Relaxed surfaces of CaMnGeO5 (C2/c)

Miller indices refer to the conventional cell with roughly a = 6.5 Å, b = 8.8 Å, c = 6.9 Å, beta = 113.5°. A slab's termination, or an adsorbate's site, needn't be the most stable one. Unless it was free, the lattice is the bulk crystal's, which may come from another functional.

A (100) slab (8 Ca, 8 Ge, 8 Mn and 40 O atoms), relaxed in r2SCAN+U:
64
Lattice="6.9778 0 0 0 8.7377 0 0 0 26.3252" pbc="T T F"
O 6.479 3.826 7.683
O 2.99 4.911 7.683
O 1.83 1.836 8.127
O 5.319 6.901 8.127
O 3.967 0.524 8.447
O 0.478 8.214 8.447
Ca 4.1 2.97 8.498
Ca 0.61 5.768 8.498
Ge 0.396 2.74 8.657
Ge 3.885 5.997 8.657
Mn 2.18 0.15 8.816
Mn 5.668 8.587 8.816
O 6.143 1.631 9.305
O 2.654 7.106 9.305
O 1.133 3.792 9.892
O 4.622 4.945 9.892
O 1.847 0.54 10.56
O 5.336 8.198 10.56
O 3.892 2.607 10.933
O 0.404 6.13 10.933
Mn 0.824 4.368 11.632
Mn 4.313 4.37 11.631
Ca 6.085 1.509 11.672
Ge 2.61 1.703 11.688
O 6.056 3.773 11.689
O 2.567 4.964 11.689
Ge 6.099 7.034 11.688
Ca 2.596 7.229 11.671
O 1.262 2.613 12.316
O 4.751 6.124 12.316
O 3.336 0.59 12.823
O 6.825 8.148 12.823
O 3.98 3.779 13.503
O 0.491 4.959 13.502
O 6.054 1.755 14.009
O 2.565 6.982 14.009
O 1.26 0.595 14.636
Ge 4.706 2.665 14.637
Ge 1.217 6.072 14.637
O 4.748 8.142 14.636
Mn 6.492 0.001 14.694
Ca 1.23 2.86 14.654
Ca 4.72 5.878 14.654
Mn 3.003 8.737 14.694
O 3.423 1.761 15.392
O 6.912 6.976 15.392
O 5.469 3.829 15.766
O 1.98 4.909 15.766
O 6.183 0.576 16.433
O 2.694 8.161 16.433
O 1.173 2.737 17.02
O 4.661 6 17.02
Mn 5.136 4.218 17.509
Mn 1.647 4.519 17.509
Ge 6.919 1.628 17.668
Ge 3.43 7.109 17.668
Ca 3.216 1.399 17.827
Ca 6.705 7.338 17.827
O 3.349 3.845 17.878
O 6.838 4.893 17.878
O 5.485 2.533 18.198
O 1.996 6.205 18.198
O 0.837 0.542 18.642
O 4.326 8.195 18.642
